Relaxed structures from a DFT study of interstitial O at the metastable form of the coincidence interface of Al-terminated θ-CuAl2(001) with N-terminated WC-type TaN(0001)

They can include metastable forms and reference structures, such as a clean host or a free molecule. Learned potentials proposed many of the starting structures, and made any amorphous part.

A periodic cell (Al70Cu35N60Ta45), relaxed in r2SCAN with the first 48 atoms held:
210
Lattice="6.0007 6.0007 0 -12.0015 6.0007 0 1.5466 -1.2578 23.6513" pbc="T T T"
Al -7.892 7.924 0.047
Al -6.105 5.568 0.12
Cu -2.652 1.959 0.206
Cu -4.352 3.866 0.343
Cu -5.018 10.538 0.312
Cu 1.978 3.51 0.372
Ta -8.828 6.54 19.531
Ta 0.406 1.334 19.592
Ta -2.414 2.139 19.618
Ta -5.202 2.934 19.637
Ta 2.379 3.336 19.554
Ta -8.042 3.743 19.617
Ta -0.398 4.147 19.63
Ta 4.409 5.306 19.619
Ta -6.038 5.78 19.596
Ta 1.585 6.112 19.632
Ta -4.007 7.711 19.58
Ta -6.847 8.548 19.637
Ta -4.772 10.523 19.595
Ta -3.206 4.921 19.688
Ta -1.187 6.921 19.667
N 3.502 2.132 20.94
N -4.922 4.561 20.943
N -5.625 7.399 20.919
N 1.612 0.13 20.959
N -1.195 0.928 21.035
N -3.982 1.686 20.997
N 0.813 2.938 20.982
N -1.954 3.702 20.976
N 5.672 4.163 21.024
N 2.797 4.888 21.023
N -7.68 5.395 20.961
N 0.007 5.747 20.972
N -2.795 6.582 20.977
N -3.623 9.255 21.001
N -0.79 8.56 21.191
Al 0.096 -0.261 22.008
Al -0.747 2.615 22.022
Al -6.528 4.344 21.976
Al 3.145 6.457 22.017
Al -2.45 8.074 22.05
Al -5.279 8.895 21.996
Al 3.174 0.556 22.096
Al 2.391 3.307 22.133
Cu -4.434 6.116 22.146
Al 0.831 8.003 22.429
Cu -2.296 4.646 22.769
Al 0.194 5.395 22.819
Cu -0.259 2.609 0.245
Cu 0.615 7.682 0.621
Cu 4.337 4.385 0.663
Cu -1.948 4.663 0.681
Cu -8.511 5.156 0.692
Cu -5.33 7.931 0.72
Al -10.34 6.822 0.982
Al 2.309 5.912 1.373
Al -3.211 8.899 1.592
Al -1.043 0.683 1.702
Al -3.878 5.992 1.716
Al -1.256 6.901 2.055
Al 0.169 4.279 2.166
Al -3.11 2.715 2.343
Al -5.874 3.733 2.267
Al -7.141 6.713 2.299
Al -8.872 8.721 2.39
Al -6.001 9.767 2.365
Cu 0.821 1.915 2.976
Cu -8.034 4.568 3.092
Cu 3.934 4.861 3.114
Cu -2.093 4.821 3.166
Cu 0.861 7.5 3.198
Cu -5.04 7.642 3.182
Al -9.232 6.655 4.176
Al -4.099 9.776 4.237
Al -1.163 2.706 4.348
Al 5.977 5.763 4.266
Al 2.916 6.741 4.433
Al -3.072 6.765 4.42
Al 1.815 3.857 4.479
Al -6.028 5.576 4.489
Al -7.219 8.55 4.505
Al -1.146 8.639 4.502
Al -4.218 3.646 4.557
Al -0.096 5.668 4.664
Cu 0.881 1.713 5.496
Cu 4 4.688 5.508
Cu -8.168 4.796 5.509
Cu -2.146 4.713 5.574
Cu -5.132 7.728 5.553
Cu 0.84 7.624 5.826
Al -1.092 0.716 6.694
Al -3.056 2.642 6.731
Al 2.908 2.618 6.678
Al -4.227 5.605 6.706
Al -3.491 9.128 6.718
Al -6.178 3.731 6.811
Al -10.17 5.856 6.752
Al -7.137 6.763 6.795
Al -0.183 3.371 6.891
Al -1.699 7.155 6.895
Al -6.255 9.713 6.864
Al 2.361 5.489 6.994
Cu 0.068 5.703 7.344
Cu -2.113 4.678 7.982
Cu -8.192 4.784 8.027
Cu -5.096 7.72 8.018
Cu -4.284 3.793 8.641
Al 1.415 7.272 8.833
Al 0.401 1.394 8.998
Cu -2.1 2.042 8.96
Al 4.357 5.368 9.017
Al -8.84 6.919 9.014
Cu -2.952 8.665 9.045
Al -4.789 10.428 8.97
Al 2.256 3.562 9.062
Al -6.091 5.635 9.107
Cu -6.539 3.089 9.237
Al -3.44 6.278 9.167
Cu -6.976 8.781 9.217
Cu -0.235 4.008 9.335
Cu -1 6.628 9.356
Al 3.97 3.767 11.239
Al -9.229 4.936 11.187
Al 5.956 5.785 11.226
Al 3.113 6.658 11.201
Al -7.218 6.967 11.209
Al -2.322 8.037 11.241
Al -5.228 8.96 11.197
Al 1.96 1.744 11.27
Al -0.886 2.598 11.261
Al 1.156 4.558 11.289
Al -1.602 5.258 11.275
Al 0.425 7.352 11.324
Al -6.349 4.154 11.353
Al -4.447 6.061 11.412
N 1.58 0.133 12.325
N -1.227 0.955 12.311
N 3.583 2.143 12.325
N 0.795 2.928 12.349
N 5.588 4.158 12.316
N 2.787 4.948 12.322
N -7.643 5.333 12.306
N -5.613 7.365 12.305
N -3.606 9.326 12.3
N -1.956 3.758 12.402
N -4.876 4.579 12.45
N -0.003 5.737 12.393
N -2.801 6.53 12.383
N 1.969 7.687 12.414
N -0.807 8.525 12.368
Ta 0.377 1.343 13.803
Ta -2.432 2.158 13.778
Ta -5.198 2.94 13.804
Ta 2.39 3.339 13.807
Ta -8.024 3.735 13.805
Ta -0.406 4.139 13.834
Ta -3.214 4.921 13.802
Ta 4.38 5.353 13.794
Ta -6.035 5.752 13.826
Ta 1.592 6.135 13.834
Ta -8.823 6.538 13.791
Ta -1.211 6.933 13.845
Ta -4.013 7.746 13.809
Ta -6.816 8.55 13.791
Ta -4.819 10.544 13.791
N 1.58 0.137 15.229
N -1.223 0.945 15.238
N 3.587 2.142 15.227
N 0.786 2.936 15.247
N 5.584 4.144 15.231
N 2.792 4.941 15.247
N -7.628 5.336 15.241
N -5.618 7.351 15.242
N -3.618 9.341 15.237
N -4.016 1.743 15.253
N -2.019 3.742 15.253
N -4.819 4.543 15.253
N -0.018 5.746 15.277
N -2.818 6.536 15.26
N -0.814 8.543 15.259
Ta 0.383 1.335 16.694
Ta -2.413 2.137 16.711
Ta -5.213 2.937 16.723
Ta 2.389 3.338 16.691
Ta -8.009 3.73 16.707
Ta -0.415 4.138 16.722
Ta -3.213 4.934 16.73
Ta 4.391 5.339 16.702
Ta -6.013 5.737 16.707
Ta 1.59 6.139 16.722
Ta -8.815 6.534 16.679
Ta -1.21 6.936 16.735
Ta -4.01 7.731 16.704
Ta -6.812 8.54 16.698
Ta -4.813 10.533 16.694
N 1.577 0.136 18.107
N -1.213 0.933 18.13
N 3.585 2.143 18.104
N 0.784 2.932 18.119
N 5.59 4.137 18.134
N 2.798 4.94 18.131
N -7.619 5.336 18.119
N -5.629 7.351 18.12
N -3.61 9.333 18.124
N -4.015 1.742 18.154
N -2.02 3.739 18.16
N -4.816 4.54 18.161
N -0.013 5.742 18.158
N -2.804 6.52 18.161
N -0.811 8.542 18.158

A periodic cell (Al70Cu35N60OTa45), relaxed in r2SCAN with the first 48 atoms held:
211
Lattice="6.0007 6.0007 0 -12.0015 6.0007 0 1.5466 -1.2578 23.6513" pbc="T T T"
Al -7.892 7.924 0.047
Al -6.105 5.568 0.12
Cu -2.652 1.959 0.206
Cu -4.352 3.866 0.343
Cu -5.018 10.538 0.312
Cu 1.978 3.51 0.372
Ta -8.828 6.54 19.531
Ta 0.406 1.334 19.592
Ta -2.414 2.139 19.618
Ta -5.202 2.934 19.637
Ta 2.379 3.336 19.554
Ta -8.042 3.743 19.617
Ta -0.398 4.147 19.63
Ta 4.409 5.306 19.619
Ta -6.038 5.78 19.596
Ta 1.585 6.112 19.632
Ta -4.007 7.711 19.58
Ta -6.847 8.548 19.637
Ta -4.772 10.523 19.595
Ta -3.206 4.921 19.688
Ta -1.187 6.921 19.667
N 3.502 2.132 20.94
N -4.922 4.561 20.943
N -5.625 7.399 20.919
N 1.612 0.13 20.959
N -1.195 0.928 21.035
N -3.982 1.686 20.997
N 0.813 2.938 20.982
N -1.954 3.702 20.976
N 5.672 4.163 21.024
N 2.797 4.888 21.023
N -7.68 5.395 20.961
N 0.007 5.747 20.972
N -2.795 6.582 20.977
N -3.623 9.255 21.001
N -0.79 8.56 21.191
Al 0.096 -0.261 22.008
Al -0.747 2.615 22.022
Al -6.528 4.344 21.976
Al 3.145 6.457 22.017
Al -2.45 8.074 22.05
Al -5.279 8.895 21.996
Al 3.174 0.556 22.096
Al 2.391 3.307 22.133
Cu -4.434 6.116 22.146
Al 0.831 8.003 22.429
Cu -2.296 4.646 22.769
Al 0.194 5.395 22.819
Cu -0.271 2.622 0.236
Cu 0.579 7.705 0.606
Cu 4.337 4.397 0.671
Cu -1.974 4.698 0.663
Cu -8.521 5.184 0.695
Cu -5.385 7.994 0.721
Al -10.357 6.841 1.001
Al 2.3 5.937 1.361
Al -3.265 8.956 1.627
Al -1.05 0.704 1.72
Al -3.908 6.05 1.698
Al 0.14 4.325 2.105
Al -1.3 6.976 2.053
Al -3.082 2.763 2.322
Al -5.915 3.826 2.252
Al -7.16 6.753 2.29
Al -8.884 8.763 2.385
Al -5.968 9.906 2.402
Cu 0.803 1.973 2.991
Cu -8.088 4.632 3.104
Cu -2.123 4.877 3.132
Cu 3.906 4.901 3.143
Cu 0.849 7.617 3.148
Cu -5.067 7.721 3.154
Al -9.224 6.747 4.209
Al -1.179 2.785 4.365
Al 5.919 5.822 4.36
Al -3.089 6.833 4.405
Al 2.899 6.826 4.404
Al -4.138 9.824 4.364
Al -4.22 3.807 4.478
Al 1.771 3.938 4.482
Al -6.058 5.68 4.475
Al -7.24 8.673 4.486
Al -1.171 8.695 4.474
Al -0.123 5.753 4.551
Cu 0.827 1.81 5.528
Cu -8.18 4.815 5.5
Cu -2.166 4.799 5.541
Cu -5.126 7.807 5.524
Cu 3.878 4.822 5.593
Cu 0.853 7.753 5.679
Al 2.873 2.695 6.598
Al -10.2 5.862 6.63
Al -6.109 9.892 6.645
Al -1.221 0.896 6.667
Al -3.091 2.83 6.697
Al -4.223 5.727 6.696
Al -0.139 3.714 6.82
Al -6.206 3.834 6.774
Al 1.93 5.672 6.846
Al -7.177 6.824 6.752
Al -1.247 6.803 6.817
Al -3.153 8.783 6.758
Cu -8.295 4.79 7.921
Cu -2.129 4.761 8.015
Cu -5.17 7.862 7.954
Al 0.944 7.804 8.226
Cu -7.485 8.823 8.431
Cu -4.36 4.06 8.726
Cu -2.311 1.98 8.94
Al 4.215 5.399 8.941
Al -4.987 10.716 8.886
Al 0.255 1.479 8.985
Al -9.022 6.808 9
Al 2.163 3.49 9.067
Al -6.186 5.708 9.069
Al -3.406 6.555 9.1
Cu -0.836 9.212 9.212
Cu -0.276 3.993 9.336
Cu -0.922 6.606 9.327
Cu -3.355 9.025 9.33
Cu 1.737 5.924 9.355
O -6.78 8.54 10.361
Al 4.03 3.698 11.22
Al -9.208 4.902 11.207
Al 5.937 5.778 11.23
Al -7.198 6.958 11.237
Al -2.276 8.016 11.222
Al -5.198 8.923 11.219
Al 1.964 1.736 11.277
Al -0.894 2.584 11.266
Al -6.349 4.136 11.348
Al 1.187 4.534 11.327
Al -1.575 5.243 11.267
Al 3.129 6.575 11.277
Al 0.475 7.283 11.261
Al -4.426 6.052 11.373
N -1.226 0.937 12.321
N 5.607 4.153 12.346
N -7.632 5.318 12.314
N -10.418 6.114 12.315
N -5.58 7.33 12.344
N 3.58 2.117 12.358
N 0.798 2.912 12.362
N -1.952 3.744 12.406
N -4.864 4.571 12.426
N 2.817 4.901 12.363
N 0.005 5.712 12.4
N -2.783 6.508 12.361
N 1.974 7.662 12.403
N -0.783 8.502 12.353
N -3.602 9.321 12.359
Ta 0.381 1.328 13.81
Ta -2.429 2.143 13.781
Ta -5.189 2.923 13.791
Ta 2.4 3.318 13.819
Ta -0.401 4.122 13.839
Ta -3.206 4.906 13.794
Ta 4.393 5.331 13.81
Ta -6.018 5.735 13.825
Ta 1.598 6.116 13.84
Ta -8.816 6.522 13.797
Ta -1.199 6.918 13.836
Ta -3.998 7.728 13.815
Ta -6.804 8.532 13.8
Ta -2.011 9.72 13.81
Ta -4.81 10.53 13.801
N 1.586 0.127 15.236
N -1.218 0.934 15.245
N 3.594 2.128 15.237
N 5.593 4.131 15.241
N -4.811 4.53 15.249
N -7.618 5.323 15.245
N -5.606 7.336 15.248
N -3.608 9.329 15.245
N -4.011 1.732 15.254
N 0.79 2.923 15.254
N -2.015 3.73 15.255
N 2.798 4.928 15.257
N -0.013 5.733 15.279
N -2.808 6.522 15.259
N -0.804 8.529 15.257
Ta 0.387 1.327 16.697
Ta -2.41 2.129 16.712
Ta -5.208 2.929 16.72
Ta 2.393 3.33 16.696
Ta -8.002 3.721 16.709
Ta -0.411 4.129 16.724
Ta -3.208 4.926 16.727
Ta 4.396 5.331 16.708
Ta -6.007 5.728 16.707
Ta 1.593 6.132 16.724
Ta -8.809 6.525 16.682
Ta -1.205 6.928 16.733
Ta -4.003 7.721 16.706
Ta -6.806 8.53 16.702
Ta -4.807 10.525 16.698
N 1.579 0.132 18.11
N -1.212 0.929 18.133
N 3.588 2.138 18.107
N 0.785 2.928 18.122
N 5.593 4.132 18.137
N 2.8 4.937 18.134
N -7.615 5.331 18.121
N -5.625 7.346 18.122
N -3.606 9.328 18.127
N -4.013 1.738 18.155
N -2.018 3.735 18.161
N -4.812 4.534 18.161
N -0.011 5.738 18.159
N -2.8 6.515 18.162
N -0.807 8.537 18.158

A periodic cell (Al70Cu35N60OTa45), relaxed in r2SCAN with the first 48 atoms held:
211
Lattice="6.0007 6.0007 0 -12.0015 6.0007 0 1.5466 -1.2578 23.6513" pbc="T T T"
Al -7.892 7.924 0.047
Al -6.105 5.568 0.12
Cu -2.652 1.959 0.206
Cu -4.352 3.866 0.343
Cu -5.018 10.538 0.312
Cu 1.978 3.51 0.372
Ta -8.828 6.54 19.531
Ta 0.406 1.334 19.592
Ta -2.414 2.139 19.618
Ta -5.202 2.934 19.637
Ta 2.379 3.336 19.554
Ta -8.042 3.743 19.617
Ta -0.398 4.147 19.63
Ta 4.409 5.306 19.619
Ta -6.038 5.78 19.596
Ta 1.585 6.112 19.632
Ta -4.007 7.711 19.58
Ta -6.847 8.548 19.637
Ta -4.772 10.523 19.595
Ta -3.206 4.921 19.688
Ta -1.187 6.921 19.667
N 3.502 2.132 20.94
N -4.922 4.561 20.943
N -5.625 7.399 20.919
N 1.612 0.13 20.959
N -1.195 0.928 21.035
N -3.982 1.686 20.997
N 0.813 2.938 20.982
N -1.954 3.702 20.976
N 5.672 4.163 21.024
N 2.797 4.888 21.023
N -7.68 5.395 20.961
N 0.007 5.747 20.972
N -2.795 6.582 20.977
N -3.623 9.255 21.001
N -0.79 8.56 21.191
Al 0.096 -0.261 22.008
Al -0.747 2.615 22.022
Al -6.528 4.344 21.976
Al 3.145 6.457 22.017
Al -2.45 8.074 22.05
Al -5.279 8.895 21.996
Al 3.174 0.556 22.096
Al 2.391 3.307 22.133
Cu -4.434 6.116 22.146
Al 0.831 8.003 22.429
Cu -2.296 4.646 22.769
Al 0.194 5.395 22.819
Cu -0.269 2.603 0.229
Cu 0.59 7.696 0.605
Cu 4.337 4.391 0.682
Cu -1.968 4.686 0.661
Cu -8.52 5.156 0.69
Cu -5.384 7.981 0.726
Al -10.354 6.825 1
Al 2.297 5.922 1.369
Al -3.261 8.924 1.627
Al -1.059 0.698 1.741
Al -3.907 6.037 1.7
Al -1.289 6.938 2.035
Al 0.146 4.278 2.115
Al -5.926 3.792 2.239
Al -3.087 2.732 2.324
Al -7.169 6.728 2.293
Al -8.886 8.735 2.393
Al -5.969 9.873 2.404
Cu 0.809 1.931 2.995
Cu -8.096 4.599 3.098
Cu -2.124 4.846 3.122
Cu 0.856 7.576 3.145
Cu 3.91 4.864 3.161
Cu -5.079 7.692 3.167
Al -9.234 6.699 4.218
Al -1.167 2.736 4.349
Al 5.923 5.772 4.369
Al -3.096 6.8 4.393
Al 2.915 6.778 4.412
Al -1.179 8.65 4.445
Al -4.144 9.78 4.372
Al -4.225 3.779 4.468
Al 1.773 3.872 4.501
Al -6.072 5.644 4.474
Al -7.24 8.648 4.51
Al -0.108 5.711 4.55
Cu 0.834 1.747 5.528
Cu -8.191 4.768 5.503
Cu -2.154 4.76 5.514
Cu -5.127 7.775 5.546
Cu 3.886 4.762 5.61
Cu 0.873 7.706 5.663
Al -1.183 0.819 6.693
Al 2.866 2.654 6.671
Al -3.035 2.761 6.654
Al -6.202 3.736 6.726
Al -4.175 5.68 6.686
Al -10.213 5.81 6.675
Al -7.223 6.843 6.709
Al -0.106 3.645 6.804
Al -1.223 6.785 6.821
Al -3.139 8.753 6.761
Al -6.22 9.785 6.79
Al 1.951 5.586 6.856
Cu -8.277 4.774 7.95
Cu -2.054 4.699 7.95
Cu -5.119 7.815 7.978
Al 1.026 7.74 8.203
Cu -4.224 3.955 8.731
Al -6.058 5.581 8.677
Cu -2.255 1.977 8.926
Al -4.978 10.642 8.941
Al 0.326 1.439 8.988
Al 4.274 5.36 8.983
Al -8.9 6.895 8.984
Al 2.245 3.465 9.096
Al -3.219 6.512 9.083
Cu -7.061 8.805 9.171
Cu -0.794 9.05 9.194
Cu -0.25 3.927 9.322
Cu -0.785 6.471 9.312
Cu -3.301 8.976 9.322
Cu 1.812 5.875 9.352
O -6.046 5.795 10.423
Al -9.217 4.915 11.205
Al 5.946 5.785 11.234
Al -7.22 6.979 11.228
Al -2.282 8.039 11.25
Al -5.203 8.95 11.198
Al 1.96 1.747 11.275
Al -0.892 2.588 11.266
Al 3.986 3.74 11.259
Al -6.339 4.152 11.323
Al 1.166 4.545 11.317
Al -1.598 5.252 11.273
Al 3.137 6.597 11.272
Al 0.475 7.321 11.255
Al -4.423 6.063 11.353
N 1.585 0.127 12.319
N -1.223 0.947 12.324
N 3.589 2.133 12.341
N 5.6 4.146 12.318
N -7.65 5.326 12.325
N -5.593 7.382 12.33
N 0.798 2.921 12.366
N -1.951 3.751 12.405
N -4.855 4.576 12.432
N 2.809 4.913 12.362
N 0.002 5.725 12.397
N -2.784 6.524 12.37
N 1.976 7.672 12.399
N -0.782 8.512 12.365
N -3.606 9.333 12.356
Ta 0.382 1.336 13.81
Ta -2.429 2.152 13.782
Ta -5.188 2.935 13.792
Ta 2.397 3.328 13.822
Ta -8.013 3.731 13.809
Ta -0.403 4.131 13.839
Ta -3.209 4.916 13.796
Ta 4.39 5.341 13.811
Ta -6.021 5.746 13.813
Ta 1.596 6.125 13.836
Ta -8.816 6.529 13.797
Ta -1.199 6.927 13.839
Ta -4.003 7.743 13.811
Ta -6.803 8.543 13.801
Ta -4.811 10.538 13.8
N 1.585 0.133 15.236
N -1.218 0.94 15.245
N 3.593 2.135 15.236
N 5.591 4.139 15.241
N -4.812 4.538 15.248
N -7.619 5.332 15.242
N -5.609 7.346 15.245
N -3.61 9.337 15.244
N -4.012 1.738 15.253
N 0.789 2.93 15.255
N -2.016 3.737 15.255
N 2.798 4.935 15.256
N -0.013 5.74 15.279
N -2.809 6.531 15.26
N -0.805 8.537 15.258
Ta 0.386 1.331 16.698
Ta -2.411 2.135 16.712
Ta -5.209 2.935 16.72
Ta 2.392 3.334 16.697
Ta -8.003 3.727 16.707
Ta -0.412 4.134 16.724
Ta -3.209 4.932 16.727
Ta 4.395 5.335 16.708
Ta -6.007 5.733 16.704
Ta 1.593 6.137 16.724
Ta -8.81 6.53 16.681
Ta -1.206 6.933 16.733
Ta -4.004 7.727 16.705
Ta -6.807 8.536 16.701
Ta -4.808 10.53 16.698
N 1.579 0.135 18.11
N -1.212 0.932 18.133
N 3.588 2.141 18.107
N 0.785 2.93 18.122
N 5.592 4.135 18.137
N 2.8 4.939 18.134
N -7.615 5.334 18.12
N -5.626 7.348 18.121
N -3.606 9.331 18.126
N -4.013 1.74 18.155
N -2.018 3.738 18.161
N -4.813 4.538 18.16
N -0.011 5.741 18.159
N -2.801 6.518 18.162
N -0.808 8.54 18.158

A slab (Al70Cu35N60OTa45), relaxed in r2SCAN with the first 48 atoms held:
211
Lattice="6.0007 6.0007 0 -12.0015 6.0007 0 0 0 35.68" pbc="T T F"
Ta 0.406 1.334 13.439
Ta 2.379 3.336 13.401
Ta -6.038 5.78 13.444
Ta -8.828 6.54 13.379
Ta -4.007 7.711 13.428
Ta -4.772 10.523 13.443
Ta -2.414 2.139 13.466
Ta -5.202 2.934 13.484
Ta -0.398 4.147 13.478
Ta -3.206 4.921 13.535
Ta 4.409 5.306 13.467
Ta 1.585 6.112 13.48
Ta -1.187 6.921 13.515
Ta -6.847 8.548 13.485
Ta -2.041 9.744 13.464
N 0.813 2.938 14.83
N -1.954 3.702 14.824
N -4.922 4.561 14.791
N -7.68 5.395 14.809
N 0.007 5.747 14.82
N -10.389 6.131 14.807
N -2.795 6.582 14.825
N -5.625 7.399 14.766
N 2.019 7.687 14.844
N -8.499 8.133 14.788
N -3.623 9.255 14.849
N -1.195 0.928 14.883
N 2.797 4.888 14.87
N -6.329 10.164 14.871
N -0.79 8.56 15.039
Al -6.528 4.344 15.823
Al -5.279 8.895 15.844
Al -0.747 2.615 15.869
Al 3.145 6.457 15.865
Al -8.827 6.557 15.943
Al -2.45 8.074 15.897
Al -5.905 11.74 15.856
Al 2.391 3.307 15.981
Cu -4.434 6.116 15.994
Al 0.831 8.003 16.276
Cu -2.296 4.646 16.617
Al 0.194 5.395 16.667
Al -6.345 6.666 17.546
Al -4.558 4.31 17.619
Cu -1.106 0.701 17.705
Cu -2.805 2.608 17.842
Cu -3.472 9.281 17.811
Cu -8.476 8.254 17.87
N -1.285 1.008 6.515
N 0.716 3.008 6.51
N -2.081 3.806 6.535
N -4.876 4.602 6.535
N 2.718 5.01 6.513
N -7.678 5.402 6.508
N -0.08 5.806 6.534
N -10.485 6.207 6.499
N -2.877 6.602 6.536
N -5.68 7.405 6.512
N 1.92 7.806 6.534
N -8.482 8.209 6.498
N -0.876 8.601 6.533
N -3.679 9.405 6.512
N -6.485 10.209 6.506
Ta 0.368 1.355 7.565
Ta -2.43 2.154 7.592
Ta -5.227 2.951 7.6
Ta 2.369 3.357 7.561
Ta -0.429 4.154 7.589
Ta -3.226 4.951 7.605
Ta 4.369 5.357 7.573
Ta -6.029 5.753 7.578
Ta 1.571 6.155 7.591
Ta -8.831 6.555 7.553
Ta -1.226 6.951 7.603
Ta -4.029 7.754 7.579
Ta -6.83 8.556 7.566
Ta -2.028 9.753 7.578
Ta -4.831 10.555 7.564
N -1.212 0.933 9.141
N 0.786 2.935 9.135
N 2.791 4.938 9.14
N -7.603 5.324 9.136
N -10.412 6.129 9.124
N -5.606 7.33 9.14
N -8.407 8.135 9.124
N -3.603 9.326 9.14
N -6.409 10.132 9.134
N -2.01 3.733 9.162
N -4.803 4.528 9.163
N -0.008 5.734 9.161
N -2.801 6.525 9.165
N 1.991 7.733 9.161
N -0.803 8.526 9.162
Ta 0.388 1.331 10.542
Ta 2.391 3.334 10.535
Ta -8.81 6.53 10.525
Ta -6.809 8.534 10.547
Ta -4.809 10.529 10.542
Ta -2.409 2.132 10.571
Ta -5.208 2.931 10.581
Ta -0.411 4.133 10.568
Ta -3.208 4.929 10.588
Ta 4.394 5.333 10.554
Ta -6.007 5.731 10.555
Ta 1.593 6.134 10.569
Ta -1.205 6.93 10.585
Ta -4.005 7.725 10.554
Ta -2.004 9.727 10.557
N -1.21 0.93 11.993
N 0.785 2.931 11.978
N -2.016 3.737 12.025
N -4.814 4.537 12.026
N 2.799 4.939 11.992
N -7.615 5.332 11.98
N -0.01 5.74 12.019
N -10.423 6.135 11.968
N -2.799 6.519 12.026
N -5.626 7.348 11.982
N 1.987 7.739 12.019
N -8.414 8.142 11.964
N -0.809 8.538 12.023
N -3.607 9.33 11.986
N -6.409 10.135 11.997
Cu 1.279 1.335 17.741
Cu 2.134 6.443 18.099
Cu -0.432 3.44 18.154
Cu -6.971 3.907 18.218
Cu -3.844 6.739 18.247
Cu -6.098 9.138 18.194
Al -8.821 5.569 18.496
Al 3.852 4.666 18.888
Al -2.381 4.793 19.219
Al -1.732 7.696 19.205
Al -5.53 11.468 19.308
Al 0.244 5.721 19.531
Al 1.691 3.064 19.591
Al -4.448 2.546 19.725
Al -1.559 1.511 19.81
Al -5.611 5.472 19.811
Al -7.325 7.49 19.898
Al -4.397 8.657 19.932
Cu -9.633 6.706 20.493
Cu -0.584 3.627 20.602
Cu 2.387 6.36 20.641
Cu -6.57 3.383 20.689
Cu -3.541 6.453 20.718
Cu -6.539 9.612 20.702
Al 0.365 1.514 21.804
Al -7.652 5.473 21.788
Al -2.713 2.555 21.93
Al 4.433 5.537 21.887
Al -1.536 5.594 21.899
Al -2.592 8.536 21.945
Al -4.513 10.509 21.909
Al -4.551 4.409 22.025
Al 1.425 4.489 22.019
Al -5.662 7.417 22.021
Al 0.384 7.437 22.011
Al -8.671 8.643 21.991
Cu -0.621 3.55 22.988
Cu -9.619 6.513 23.023
Cu -6.633 3.522 23.141
Cu -3.573 6.519 23.121
Cu 2.402 6.453 23.202
Cu -6.582 9.53 23.213
Al -1.595 1.607 24.085
Al -7.55 7.352 24.121
Al -5.722 11.694 24.077
Al -2.674 4.437 24.17
Al -4.549 8.599 24.221
Al 1.333 2.4 24.262
Al -4.636 2.523 24.34
Al 3.339 4.299 24.303
Al -8.664 4.568 24.253
Al -5.596 5.507 24.346
Al 0.291 5.595 24.286
Al -1.619 7.54 24.386
Cu -0.58 3.565 25.423
Cu -6.702 3.501 25.646
Cu -3.646 6.626 25.571
Al 2.662 6.456 25.817
Cu -0.553 1.094 26.202
Cu -2.814 2.835 26.204
Cu -5.873 7.524 26.189
Al -6.382 10.094 26.165
Al -10.196 6.069 26.298
Al -1.891 5.298 26.622
Al -7.439 5.563 26.603
Al -8.299 8.087 26.564
Al -3.434 9.335 26.557
Cu 1.341 2.695 26.76
Al -4.668 4.546 26.777
Cu 0.641 5.237 26.815
Cu 0.868 7.852 26.76
Cu 3.165 4.396 26.876
Cu -1.682 7.694 27.043
Al -0.869 3.195 27.931
Al -3.907 7.011 28.059
Al 4.501 5.944 28.292
Al -3.47 2.25 28.621
Al -6.432 8.253 28.607
Al -0.245 9.01 28.62
Al -4.962 10.523 28.567
Al 0.754 1.202 28.698
Al -8.712 6.212 28.843
Al -0.675 6.208 28.854
Al 2.873 2.93 28.996
Al 1.842 5.309 28.957
Al -6.008 5.556 29.058
Al -2.943 4.715 29.219
O 3.067 6.632 29.233
